Relaxed structures: Fm-3m Ag(111) on I4/mmm Sr4As2O(001)

10 cells of Ag(111) on 3 of Sr4As2O(001), with [1-21] along [010]; the film is strained by +0.6% and −3.2% in the plane and +1.2% along its normal. The learned potential PET-MAD placed the film on the substrate, for up to three pairs of terminations. DFT then relaxed up to 6 Å on each side of the interface, with the rest of the substrate held and the rest of the film rigid, and the same atoms of each slab alone.

The interface (Ag50As18O9Sr36), relaxed in r2SCAN+rVV10:
113
Lattice="4.8388 0 0 0 14.5165 0 0 0 48" pbc="T T F"
Sr 0.001 0.007 6.984
Sr 0.001 4.846 6.984
Sr 0.001 9.684 6.984
As 2.416 2.415 7.517
As 2.416 7.254 7.517
As 2.416 12.093 7.517
O 0 -0.001 9.588
O 0 4.838 9.588
O 0 9.676 9.588
Sr 2.418 0 9.714
Sr 4.836 2.42 9.716
Sr 2.418 4.838 9.714
Sr 4.836 7.259 9.716
Sr 2.418 9.677 9.714
Sr 4.836 12.098 9.716
As 2.419 2.419 11.973
As 2.419 7.258 11.973
As 2.419 12.097 11.973
Sr 0 0 12.582
Sr 0 4.839 12.582
Sr 0 9.678 12.582
Sr 2.419 2.419 15.084
Sr 2.419 7.258 15.084
Sr 2.419 12.097 15.084
As 0 0 15.694
As 0 4.839 15.694
As 0 9.678 15.694
Sr 2.419 0 17.909
Sr 0 2.419 17.909
O 2.419 2.419 17.909
Sr 2.419 4.839 17.909
Sr 0 7.258 17.909
O 2.419 7.258 17.909
Sr 2.419 9.678 17.909
Sr 0 12.097 17.909
O 2.419 12.097 17.909
As 0 0 20.124
As 0 4.839 20.124
As 0 9.678 20.124
Sr 2.419 2.419 20.733
Sr 2.419 7.258 20.733
Sr 2.419 12.097 20.733
Sr 0 0 23.236
Sr 0 4.839 23.236
Sr 0 9.678 23.236
As 2.419 2.419 23.845
As 2.419 7.258 23.845
As 2.419 12.097 23.845
O 0.001 0.006 26.004
Sr 2.42 0.005 26.048
Sr 4.838 2.419 26.042
Sr 2.418 4.838 26.022
O 4.838 4.839 25.991
Sr 4.838 7.259 26.037
O 0.001 9.672 25.993
Sr 2.42 9.672 26.047
Sr 0.001 12.097 26.031
As 2.421 12.096 28.198
As 2.417 2.441 28.276
As 2.416 7.239 28.265
Sr 0.006 0 28.828
Sr 4.837 4.842 28.77
Sr 0.007 9.675 28.83
Ag 2.394 6.351 30.945
Ag 2.428 12.13 30.898
Ag 2.395 3.394 30.959
Ag 2.442 0.496 31.403
Ag 2.443 9.249 31.413
Ag 0 1.993 31.572
Ag 0 7.752 31.581
Ag 4.762 4.875 31.727
Ag 0.013 10.718 31.698
Ag 0.013 13.546 31.706
Ag 1.97 4.875 33.613
Ag 1.9 2.004 33.803
Ag 1.901 7.744 33.806
Ag 1.91 10.703 33.82
Ag 1.912 13.564 33.818
Ag 4.296 0.544 33.951
Ag 4.321 3.409 33.987
Ag 4.322 6.339 33.989
Ag 4.296 9.207 33.951
Ag 4.298 12.132 34.005
Ag 1.144 0.519 36.276
Ag 3.563 1.971 36.276
Ag 1.144 3.422 36.276
Ag 3.563 4.874 36.276
Ag 1.144 6.326 36.276
Ag 3.563 7.777 36.276
Ag 1.144 9.229 36.276
Ag 3.563 10.681 36.276
Ag 1.144 12.132 36.276
Ag 3.563 13.584 36.276
Ag 2.8 0.519 38.645
Ag 0.381 1.97 38.645
Ag 2.8 3.422 38.645
Ag 0.381 4.874 38.645
Ag 2.8 6.325 38.645
Ag 0.381 7.777 38.645
Ag 2.8 9.229 38.645
Ag 0.381 10.68 38.645
Ag 2.8 12.132 38.645
Ag 0.381 13.584 38.645
Ag 4.445 0.519 41.042
Ag 2.025 1.97 41.042
Ag 4.445 3.422 41.042
Ag 2.025 4.874 41.042
Ag 4.445 6.325 41.042
Ag 2.025 7.777 41.042
Ag 4.445 9.229 41.042
Ag 2.025 10.68 41.042
Ag 4.445 12.132 41.042
Ag 2.025 13.584 41.042

The strained slab of Fm-3m Ag(111) alone (Ag50), relaxed in r2SCAN+rVV10:
50
Lattice="4.8388 0 0 0 14.5165 0 0 0 23.04" pbc="T T F"
Ag 2.631 0.522 6.755
Ag 0.211 1.974 6.757
Ag 2.629 3.427 6.76
Ag 0.212 4.878 6.758
Ag 2.633 6.331 6.754
Ag 0.213 7.782 6.755
Ag 2.632 9.233 6.755
Ag 0.214 10.687 6.757
Ag 2.632 12.137 6.755
Ag 0.213 13.59 6.755
Ag 4.291 0.522 9.148
Ag 1.872 1.972 9.147
Ag 4.293 3.428 9.148
Ag 1.873 4.881 9.148
Ag 4.291 6.332 9.148
Ag 1.873 7.782 9.147
Ag 4.292 9.234 9.148
Ag 1.872 10.685 9.147
Ag 4.291 12.136 9.147
Ag 1.873 13.587 9.148
Ag 1.122 0.524 11.52
Ag 3.542 1.976 11.52
Ag 1.122 3.427 11.52
Ag 3.542 4.879 11.52
Ag 1.122 6.331 11.52
Ag 3.542 7.782 11.52
Ag 1.122 9.234 11.52
Ag 3.542 10.686 11.52
Ag 1.122 12.137 11.52
Ag 3.542 13.589 11.52
Ag 2.779 0.524 13.89
Ag 0.359 1.975 13.89
Ag 2.779 3.427 13.89
Ag 0.359 4.879 13.89
Ag 2.779 6.33 13.89
Ag 0.359 7.782 13.89
Ag 2.779 9.234 13.89
Ag 0.359 10.685 13.89
Ag 2.779 12.137 13.89
Ag 0.359 13.589 13.89
Ag 4.423 0.524 16.286
Ag 2.004 1.976 16.286
Ag 4.423 3.427 16.286
Ag 2.004 4.879 16.286
Ag 4.423 6.33 16.286
Ag 2.004 7.782 16.286
Ag 4.423 9.234 16.286
Ag 2.004 10.685 16.286
Ag 4.423 12.137 16.286
Ag 2.004 13.589 16.286
